Relaxed crystal structures

Ca2SiO3(OH)2 (Pbca), relaxed in r2SCAN:
{"group": "Pbca", "cell": {"a": 9.169, "b": 10.651, "c": 9.438}, "sites": [["Ca", "8c", 0.0054, 0.1116, 0.1545], ["Ca", "8c", 0.1695, 0.0688, 0.5165], ["H", "8c", 0.0587, 0.6205, 0.7612], ["H", "8c", 0.1002, 0.6766, 0.0689], ["Si", "8c", 0.2133, 0.1595, 0.8317], ["O", "8c", 0.0476, 0.6046, 0.1051], ["O", "8c", 0.0991, 0.191, 0.7054], ["O", "8c", 0.1382, 0.0644, 0.9452], ["O", "8c", 0.153, 0.5727, 0.7519], ["O", "8c", 0.2066, 0.7207, 0.4]]}

CaLu4ON4 (I4/mmm), relaxed in r2SCAN:
{"group": "I4/mmm", "cell": {"a": 3.353, "c": 23.841}, "sites": [["Ca", "2a", 0, 0, 0], ["O", "2b", 0, 0, 0.5], ["N", "4e", 0, 0, 0.1024], ["Lu", "4e", 0, 0, 0.2004], ["N", "4e", 0, 0, 0.3001], ["Lu", "4e", 0, 0, 0.3985]]}

CaMn2B6 (Immm), relaxed in r2SCAN:
{"group": "Immm", "cell": {"a": 6.561, "b": 8.243, "c": 3.066}, "sites": [["Ca", "2a", 0, 0, 0], ["Mn", "4h", 0, 0.3417, 0.5], ["B", "4f", 0.1368, 0.5, 0], ["B", "8n", 0.2327, 0.3024, 0]]}

CaMnCoB6 (Imm2), relaxed in r2SCAN:
{"group": "Imm2", "cell": {"a": 3.079, "b": 6.358, "c": 8.228}, "sites": [["Ca", "2a", 0, 0, 0], ["Mn", "2b", 0, 0.5, 0.8421], ["Co", "2b", 0, 0.5, 0.1542], ["B", "4d", 0, 0.1401, 0.4994], ["B", "4d", 0, 0.2379, 0.3025], ["B", "4d", 0, 0.2319, 0.695]]}

CaLu3HfN5 (Cm), relaxed in r2SCAN:
{"group": "Cm", "cell": {"a": 11.14, "b": 3.323, "c": 8.193, "beta": 119.8}, "sites": [["Ca", "2a", 0, 0, 0], ["Hf", "2a", 0.7972, 0, 0.1949], ["Lu", "2a", 0.5989, 0, 0.3984], ["Lu", "2a", 0.4003, 0, 0.6011], ["Lu", "2a", 0.2014, 0, 0.8006], ["N", "2a", 0.2093, 0, 0.302], ["N", "2a", -0.003, 0, 0.4923], ["N", "2a", 0.797, 0, 0.6901], ["N", "2a", 0.6162, 0, 0.9087], ["N", "2a", 0.3878, 0, 0.115]]}

CaLu4ON4 (P4/nmm), relaxed in r2SCAN:
{"group": "P4/nmm", "origin": 2, "cell": {"a": 3.354, "c": 23.794}, "sites": [["Ca", "2c", 0.25, 0.25, 0.0507], ["N", "2c", 0.25, 0.25, 0.1528], ["Lu", "2c", 0.25, 0.25, 0.2513], ["N", "2c", 0.25, 0.25, 0.3508], ["Lu", "2c", 0.25, 0.25, 0.4503], ["N", "2c", 0.25, 0.25, 0.5498], ["Lu", "2c", 0.25, 0.25, 0.6492], ["N", "2c", 0.25, 0.25, 0.749], ["Lu", "2c", 0.25, 0.25, 0.8478], ["O", "2c", 0.25, 0.25, 0.9476]]}

CaLu4ON4 (I4/mmm), relaxed in r2SCAN:
{"group": "I4/mmm", "cell": {"a": 3.354, "c": 71.348}, "sites": [["Ca", "2a", 0, 0, 0], ["O", "4e", 0, 0, 0.0342], ["Lu", "4e", 0, 0, 0.0677], ["N", "4e", 0, 0, 0.1006], ["Lu", "4e", 0, 0, 0.1339], ["N", "4e", 0, 0, 0.1671], ["Lu", "4e", 0, 0, 0.2002], ["N", "4e", 0, 0, 0.2334], ["Lu", "4e", 0, 0, 0.2666], ["N", "4e", 0, 0, 0.2998], ["Lu", "4e", 0, 0, 0.3329], ["N", "4e", 0, 0, 0.3661], ["Lu", "4e", 0, 0, 0.3993], ["N", "4e", 0, 0, 0.4321], ["Ca", "4e", 0, 0, 0.4662], ["O", "2b", 0, 0, 0.5]]}
